Monoclinic Ti6C3N2 from first principles

The starting structure is a guess, made by putting other elements into another crystal's structure, and relaxing or resizing it with learned potentials.

Our DFT code relaxed the cell in r2SCAN, with our DFT code's soft PAW datasets, plane waves to 500 eV, Gaussian smearing of 0.1 eV. That geometry also served for the hybrid HSE06 (our DFT code). A copy was also relaxed with PBEsol (our DFT code) and the machine-learned potential PET-OMat-S.

Computing times, on virtual CPUs of a shared AMD EPYC server
Method | k-points | One run
r2SCAN (our DFT code) | 7×7×7 | 76 s on 1 CPU
r2SCAN (VASP) | 7×7×7 | not given
PBEsol (our DFT code) | 7×7×7 | 59 s on 1 CPU
r2SCAN (our DFT code, second run) | 7×7×7 | 50 s on 1 CPU
HSE06 (our DFT code) | 7×7×7 | 2 min on 6 CPUs
PET-OMat-S | n/a | under 1 s on 1 CPU
One run is the wall time to compute the 11-atom cell from scratch, at fixed geometry with those k-points, plus any analysis of its bands, orbitals and charges, which differs between methods.

The formation energy's elemental references include diamond-cubic C. HSE06 tends to make a metal's bands too wide and its moments too large, so a GGA is often nearer to measurement. The density of states is a broadened average over interpolated bands, and can be 20% or more from the value at the Fermi level itself.

Monoclinic, C2/m (No. 12), with a = 5.276 Å, b = 9.107 Å, c = 5.238 Å, β = 109.6°
C 2a (0, 0, 0), 4g (0, 0.334, 0)
N 4h (0, 0.167, 1/2)
Ti 4i (0.764, 0, 0.236), 8j (0.238, 0.177, 0.247)

At 0 K, PBEsol finds no imaginary vibration at the zone centre.

Property | Method and value
Formation energy (eV/atom) | r2SCAN gives −1.416, PBEsol gives −1.347, PET-OMat-S gives −1.262
Volume per atom (Å³) | r2SCAN gives 10.77, PBEsol gives 10.54, PET-OMat-S gives 10.89
Bulk modulus (GPa) | PBEsol gives 232, PET-OMat-S gives 209
Density of states within 0.4 eV of E_F (states/eV per atom) | r2SCAN gives 0.35, HSE06 gives 0.29, PBEsol gives 0.35
Shear modulus (GPa) | PBEsol gives 171, PET-OMat-S gives 149
Debye temperature from elasticity (K) | PBEsol gives 875, PET-OMat-S gives 821
Highest phonon at Γ (cm⁻¹) | PBEsol gives 743, PET-OMat-S gives 726

It has no band gap in r2SCAN, and the states at the Fermi level are mainly Ti d. It has none in HSE06 either.